Relaxed structures: Sr2AgO2I

In Sr2AgO2I, every Ag atom was replaced by Li, Na, Cu or Au. Each began in the structure of Sr2AgO2I, and the atoms and the lattice relaxed within its symmetry.

Sr2AgO2I (R-3m), relaxed in PBEsol (VASP):
{"group": "R-3m", "cell": {"a": 4.045, "c": 30.75}, "sites": [["Ag", "3a", 0, 0, 0], ["I", "3b", 0, 0, 0.5], ["O", "6c", 0, 0, 0.0654], ["Sr", "6c", 0, 0, 0.248]]}

Sr2AgO2I (R-3m), relaxed in LDA (Quantum ESPRESSO):
{"group": "R-3m", "cell": {"a": 3.987, "c": 30.249}, "sites": [["Ag", "3a", 0, 0, 0], ["I", "3b", 0, 0, 0.5], ["O", "6c", 0, 0, 0.0659], ["Sr", "6c", 0, 0, 0.2477]]}

Sr2AgO2I (R-3m), relaxed in vdW-DF (SIESTA):
{"group": "R-3m", "cell": {"a": 4.146, "c": 32.138}, "sites": [["Ag", "3a", 0, 0, 0], ["I", "3b", 0, 0, 0.5], ["O", "6c", 0, 0, 0.0655], ["Sr", "6c", 0, 0, 0.2477]]}

Sr2LiO2I (R-3m), relaxed in r2SCAN (VASP):
{"group": "R-3m", "cell": {"a": 4.009, "c": 30.783}, "sites": [["I", "3b", 0, 0, 0.5], ["Li", "3a", 0, 0, 0], ["O", "6c", 0, 0, 0.058], ["Sr", "6c", 0, 0, 0.2496]]}

Sr2NaO2I (R-3m), relaxed in r2SCAN (VASP):
{"group": "R-3m", "cell": {"a": 3.998, "c": 33.258}, "sites": [["I", "3b", 0, 0, 0.5], ["Na", "3a", 0, 0, 0], ["O", "6c", 0, 0, 0.0651], ["Sr", "6c", 0, 0, 0.2437]]}

Sr2AuO2I (R-3m), relaxed in PBEsol (VASP):
{"group": "R-3m", "cell": {"a": 4.095, "c": 30.05}, "sites": [["Au", "3a", 0, 0, 0], ["I", "3b", 0, 0, 0.5], ["O", "6c", 0, 0, 0.0665], ["Sr", "6c", 0, 0, 0.2495]]}

Sr2AuO2I (R-3m), relaxed in LDA (Quantum ESPRESSO):
{"group": "R-3m", "cell": {"a": 4.034, "c": 29.584}, "sites": [["Au", "3a", 0, 0, 0], ["I", "3b", 0, 0, 0.5], ["O", "6c", 0, 0, 0.067], ["Sr", "6c", 0, 0, 0.249]]}

Sr2AuO2I (R-3m), relaxed in vdW-DF (SIESTA):
{"group": "R-3m", "cell": {"a": 4.206, "c": 31.245}, "sites": [["Au", "3a", 0, 0, 0], ["I", "3b", 0, 0, 0.5], ["O", "6c", 0, 0, 0.0663], ["Sr", "6c", 0, 0, 0.2495]]}

Sr2NaO2I (R-3m), held on the lattice of Sr2AgO2I, relaxed in PBEsol (VASP):
{"group": "R-3m", "cell": {"a": 4.045, "c": 30.75}, "sites": [["I", "3b", 0, 0, 0.5], ["Na", "3a", 0, 0, 0], ["O", "6c", 0, 0, 0.0685], ["Sr", "6c", 0, 0, 0.2424]]}

Sr2NaO2I (R-3m), held on the lattice of Sr2AgO2I, relaxed in r2SCAN (VASP):
{"group": "R-3m", "cell": {"a": 4.081, "c": 31.138}, "sites": [["I", "3b", 0, 0, 0.5], ["Na", "3a", 0, 0, 0], ["O", "6c", 0, 0, 0.0677], ["Sr", "6c", 0, 0, 0.2429]]}
